Relaxed structures from a DFT study of CC(O)CC(CF2)O adsorbed on Al-terminated θ-CuAl2(001)

They can include metastable forms and reference structures, such as a clean host or a free molecule. Learned potentials proposed many of the starting structures, and made any amorphous part.

A slab (Al64C5Cu24F2O2), relaxed in rev-vdW-DF2 with the first 48 atoms held:
97
Lattice="12.0884 0 0 0 12.0884 0 0 0 25" pbc="T T F"
Al 3.979 0.957 6
Al 10.023 0.957 6
Al 0.957 2.065 6
Al 7.001 2.065 6
Al 5.088 3.979 6
Al 11.132 3.979 6
Al 2.065 5.088 6
Al 8.11 5.088 6
Al 3.979 7.001 6
Al 10.023 7.001 6
Al 0.957 8.11 6
Al 7.001 8.11 6
Al 5.088 10.023 6
Al 11.132 10.023 6
Al 2.065 11.132 6
Al 8.11 11.132 6
Cu 0 0 7.218
Cu 6.044 0 7.218
Cu 3.022 3.022 7.218
Cu 9.066 3.022 7.218
Cu 0 6.044 7.218
Cu 6.044 6.044 7.218
Cu 3.022 9.066 7.218
Cu 9.066 9.066 7.218
Al 2.065 0.957 8.435
Al 8.11 0.957 8.435
Al 5.088 2.065 8.435
Al 11.132 2.065 8.435
Al 0.957 3.979 8.435
Al 7.001 3.979 8.435
Al 3.979 5.088 8.435
Al 10.023 5.088 8.435
Al 2.065 7.001 8.435
Al 8.11 7.001 8.435
Al 5.088 8.11 8.435
Al 11.132 8.11 8.435
Al 0.957 10.023 8.435
Al 7.001 10.023 8.435
Al 3.979 11.132 8.435
Al 10.023 11.132 8.435
Cu 0 0 9.653
Cu 6.044 0 9.653
Cu 3.022 3.022 9.653
Cu 9.066 3.022 9.653
Cu 0 6.044 9.653
Cu 6.044 6.044 9.653
Cu 3.022 9.066 9.653
Cu 9.066 9.066 9.653
Al 3.993 0.936 10.83
Al 10.002 0.977 10.81
Al 0.949 2.099 10.831
Al 6.995 2.061 10.767
Al 5.088 3.943 10.812
Al 11.136 3.981 10.824
Al 2.083 5.096 10.799
Al 3.973 7.024 10.809
Al 10.003 7.017 10.828
Al 0.967 8.114 10.809
Al 11.162 10.009 10.832
Al 2.089 11.135 10.803
Al 8.114 11.133 10.783
Al 8.077 5.095 10.91
Al 5.167 9.925 10.853
Al 7.109 8.062 10.99
Cu 5.976 6.003 12.031
Cu 0.013 0.041 12.112
Cu 3.042 2.985 12.121
Cu 12.066 6.027 12.051
Cu 3.058 9.026 12.136
Cu 6.038 12.044 12.116
Cu 9.086 3.086 12.153
Cu 9.121 9.126 12.169
Al 9.998 11.359 13.039
Al 2.12 0.89 13.099
Al 5.182 2.108 13.073
Al 11.241 2.18 13.096
Al 9.97 5.239 13.084
Al 1.907 6.909 13.146
Al 0.987 10.07 13.124
Al 3.953 11.13 13.096
Al 8.021 1.118 13.173
Al 1.007 4.043 13.177
Al 11.303 8.134 13.167
Al 3.833 4.937 13.299
Al 7.078 3.89 13.386
Al 7.444 10.501 13.388
Al 4.334 7.844 13.818
C 5.261 6.116 13.924
Al 8.871 7.427 14.044
C 6.494 6.132 14.61
O 7.204 5.012 14.809
C 7.15 7.377 14.981
C 6.456 8.549 15.221
O 5.131 8.746 15.151
C 7.203 9.84 15.334
F 8.483 9.632 15.867
F 6.572 10.738 16.162

A slab (Al64C5Cu24F2O2), relaxed in rev-vdW-DF2 with the first 48 atoms held:
97
Lattice="12.0884 0 0 0 12.0884 0 0 0 25" pbc="T T F"
Al 3.979 0.957 6
Al 10.023 0.957 6
Al 0.957 2.065 6
Al 7.001 2.065 6
Al 5.088 3.979 6
Al 11.132 3.979 6
Al 2.065 5.088 6
Al 8.11 5.088 6
Al 3.979 7.001 6
Al 10.023 7.001 6
Al 0.957 8.11 6
Al 7.001 8.11 6
Al 5.088 10.023 6
Al 11.132 10.023 6
Al 2.065 11.132 6
Al 8.11 11.132 6
Cu 0 0 7.218
Cu 6.044 0 7.218
Cu 3.022 3.022 7.218
Cu 9.066 3.022 7.218
Cu 0 6.044 7.218
Cu 6.044 6.044 7.218
Cu 3.022 9.066 7.218
Cu 9.066 9.066 7.218
Al 2.065 0.957 8.435
Al 8.11 0.957 8.435
Al 5.088 2.065 8.435
Al 11.132 2.065 8.435
Al 0.957 3.979 8.435
Al 7.001 3.979 8.435
Al 3.979 5.088 8.435
Al 10.023 5.088 8.435
Al 2.065 7.001 8.435
Al 8.11 7.001 8.435
Al 5.088 8.11 8.435
Al 11.132 8.11 8.435
Al 0.957 10.023 8.435
Al 7.001 10.023 8.435
Al 3.979 11.132 8.435
Al 10.023 11.132 8.435
Cu 0 0 9.653
Cu 6.044 0 9.653
Cu 3.022 3.022 9.653
Cu 9.066 3.022 9.653
Cu 0 6.044 9.653
Cu 6.044 6.044 9.653
Cu 3.022 9.066 9.653
Cu 9.066 9.066 9.653
Al 10.008 0.947 10.808
Al 0.987 2.079 10.835
Al 7.006 2.064 10.769
Al 5.098 3.953 10.807
Al 11.167 3.969 10.779
Al 2.099 5.111 10.797
Al 3.979 7.045 10.822
Al 0.963 8.1 10.814
Al 11.15 9.984 10.788
Al 2.095 11.143 10.84
Al 8.112 11.12 10.79
Al 4.009 0.955 10.854
Al 8.12 5.103 10.889
Al 10.01 7 10.892
Al 7.08 8.071 10.932
Al 5.142 9.955 10.86
Cu 0.013 6.035 12.039
Cu 5.991 6.013 12.021
Cu 0.042 0.012 12.125
Cu 3.081 3.02 12.14
Cu 9.149 3.084 12.137
Cu 3.023 9.065 12.15
Cu 6.074 12.067 12.137
Cu 9.095 9.082 12.151
Al 2.15 0.915 13.124
Al 8.113 1.104 13.139
Al 11.302 2.146 13.064
Al 5.26 2.183 13.073
Al 0.796 9.893 13.055
Al 3.98 11.161 13.115
Al 10.062 11.26 13.062
Al 1.086 4.071 13.19
Al 1.891 6.98 13.199
Al 7.16 3.977 13.285
Al 3.862 5.022 13.288
Al 11.055 7.951 13.322
Al 10.441 4.857 13.363
Al 7.513 10.537 13.431
Al 4.397 7.917 13.754
C 5.311 6.181 13.948
O 7.473 5.246 14.618
C 6.533 6.293 14.604
Al 8.942 6.714 14.647
O 5.266 8.915 14.977
C 7.189 7.454 15.125
C 6.551 8.674 15.255
C 7.318 9.932 15.416
F 8.56 9.725 15.99
F 6.661 10.866 16.192

A slab (Al64C5Cu24F2O2), relaxed in rev-vdW-DF2 with the first 48 atoms held:
97
Lattice="12.0884 0 0 0 12.0884 0 0 0 25" pbc="T T F"
Al 3.979 0.957 6
Al 10.023 0.957 6
Al 0.957 2.065 6
Al 7.001 2.065 6
Al 5.088 3.979 6
Al 11.132 3.979 6
Al 2.065 5.088 6
Al 8.11 5.088 6
Al 3.979 7.001 6
Al 10.023 7.001 6
Al 0.957 8.11 6
Al 7.001 8.11 6
Al 5.088 10.023 6
Al 11.132 10.023 6
Al 2.065 11.132 6
Al 8.11 11.132 6
Cu 0 0 7.218
Cu 6.044 0 7.218
Cu 3.022 3.022 7.218
Cu 9.066 3.022 7.218
Cu 0 6.044 7.218
Cu 6.044 6.044 7.218
Cu 3.022 9.066 7.218
Cu 9.066 9.066 7.218
Al 2.065 0.957 8.435
Al 8.11 0.957 8.435
Al 5.088 2.065 8.435
Al 11.132 2.065 8.435
Al 0.957 3.979 8.435
Al 7.001 3.979 8.435
Al 3.979 5.088 8.435
Al 10.023 5.088 8.435
Al 2.065 7.001 8.435
Al 8.11 7.001 8.435
Al 5.088 8.11 8.435
Al 11.132 8.11 8.435
Al 0.957 10.023 8.435
Al 7.001 10.023 8.435
Al 3.979 11.132 8.435
Al 10.023 11.132 8.435
Cu 0 0 9.653
Cu 6.044 0 9.653
Cu 3.022 3.022 9.653
Cu 9.066 3.022 9.653
Cu 0 6.044 9.653
Cu 6.044 6.044 9.653
Cu 3.022 9.066 9.653
Cu 9.066 9.066 9.653
Al 3.948 0.95 10.834
Al 10.027 0.966 10.808
Al 0.936 2.093 10.803
Al 6.994 2.092 10.804
Al 5.108 3.995 10.831
Al 11.097 3.987 10.829
Al 2.095 5.088 10.809
Al 3.981 6.992 10.773
Al 6.983 8.113 10.773
Al 5.06 10.008 10.822
Al 11.13 9.997 10.798
Al 2.068 11.131 10.826
Al 8.122 11.173 10.821
Al 8.204 5.165 10.856
Al 0.951 8.073 10.921
Al 10.065 7.1 10.986
Cu 0.041 5.99 12.044
Cu 6.013 0.018 12.114
Cu 3.054 3.043 12.121
Cu 9.101 3.051 12.126
Cu 6.1 6.044 12.128
Cu 8.963 9.121 12.125
Cu 0.029 12.055 12.054
Cu 2.969 9.069 12.162
Al 6.777 10.001 13.046
Al 8.103 0.955 13.106
Al 5.147 2.119 13.105
Al 7 3.94 13.099
Al 3.93 5.192 13.068
Al 0.819 9.955 13.07
Al 3.878 11.232 13.102
Al 10.015 11.243 13.137
Al 2.017 0.993 13.172
Al 11.204 1.853 13.179
Al 4.948 8.016 13.177
Al 1.109 3.819 13.311
Al 2.124 7.068 13.423
Al 7.686 7.436 13.405
Al 10.753 8.639 13.696
Al 10.325 4.242 13.859
C 12.037 5.253 13.919
C 12 6.46 14.669
C 10.723 7.104 14.937
O 1.019 7.182 14.873
O 8.334 6.949 14.975
C 9.551 6.447 15.231
C 9.533 4.995 15.615
F 8.281 4.57 16.019
F 10.412 4.707 16.647

A slab (Al64C5Cu24F2O2), relaxed in rev-vdW-DF2 with the first 48 atoms held:
97
Lattice="12.0884 0 0 0 12.0884 0 0 0 25" pbc="T T F"
Al 3.979 0.957 6
Al 10.023 0.957 6
Al 0.957 2.065 6
Al 7.001 2.065 6
Al 5.088 3.979 6
Al 11.132 3.979 6
Al 2.065 5.088 6
Al 8.11 5.088 6
Al 3.979 7.001 6
Al 10.023 7.001 6
Al 0.957 8.11 6
Al 7.001 8.11 6
Al 5.088 10.023 6
Al 11.132 10.023 6
Al 2.065 11.132 6
Al 8.11 11.132 6
Cu 0 0 7.218
Cu 6.044 0 7.218
Cu 3.022 3.022 7.218
Cu 9.066 3.022 7.218
Cu 0 6.044 7.218
Cu 6.044 6.044 7.218
Cu 3.022 9.066 7.218
Cu 9.066 9.066 7.218
Al 2.065 0.957 8.435
Al 8.11 0.957 8.435
Al 5.088 2.065 8.435
Al 11.132 2.065 8.435
Al 0.957 3.979 8.435
Al 7.001 3.979 8.435
Al 3.979 5.088 8.435
Al 10.023 5.088 8.435
Al 2.065 7.001 8.435
Al 8.11 7.001 8.435
Al 5.088 8.11 8.435
Al 11.132 8.11 8.435
Al 0.957 10.023 8.435
Al 7.001 10.023 8.435
Al 3.979 11.132 8.435
Al 10.023 11.132 8.435
Cu 0 0 9.653
Cu 6.044 0 9.653
Cu 3.022 3.022 9.653
Cu 9.066 3.022 9.653
Cu 0 6.044 9.653
Cu 6.044 6.044 9.653
Cu 3.022 9.066 9.653
Cu 9.066 9.066 9.653
Al 3.961 0.972 10.799
Al 7.021 2.071 10.785
Al 5.072 3.927 10.812
Al 2.047 5.103 10.798
Al 8.131 5.081 10.845
Al 3.955 7.002 10.836
Al 10.006 7.004 10.81
Al 6.98 8.099 10.822
Al 0.936 8.158 10.783
Al 5.117 10.009 10.808
Al 11.103 10.013 10.798
Al 2.114 11.122 10.79
Al 8.175 11.199 10.845
Al 0.938 2.066 10.857
Al 11.132 3.986 10.896
Al 10.067 1.039 10.994
Cu 12.081 6.131 12.044
Cu 0.024 11.986 12.001
Cu 6.069 0.01 12.072
Cu 6.006 6.014 12.139
Cu 8.985 9.036 12.126
Cu 3.039 9.128 12.141
Cu 2.884 3.05 12.178
Cu 9.086 3.042 12.224
Al 6.754 3.867 13.048
Al 3.872 5.186 13.082
Al 8.148 6.877 13.101
Al 11.103 8.087 13.144
Al 5.143 8.161 13.115
Al 6.939 10.034 13.119
Al 3.986 11.238 13.095
Al 2.022 7.108 13.157
Al 4.802 1.855 13.297
Al 10.136 5.154 13.257
Al 0.996 9.825 13.299
Al 10.117 10.773 13.292
Al 7.609 1.354 13.387
Al 1.118 4.453 13.408
Al 1.981 1.205 13.506
C 0.843 11.683 13.858
C 11.914 0.378 14.423
Al 11.089 3.029 14.525
O 0.28 1.695 14.615
C 10.548 0.025 14.674
C 8.2 0.629 15.245
C 9.666 0.91 15.271
F 7.96 11.318 15.315
O 9.942 2.167 15.619
F 7.53 1.176 16.307
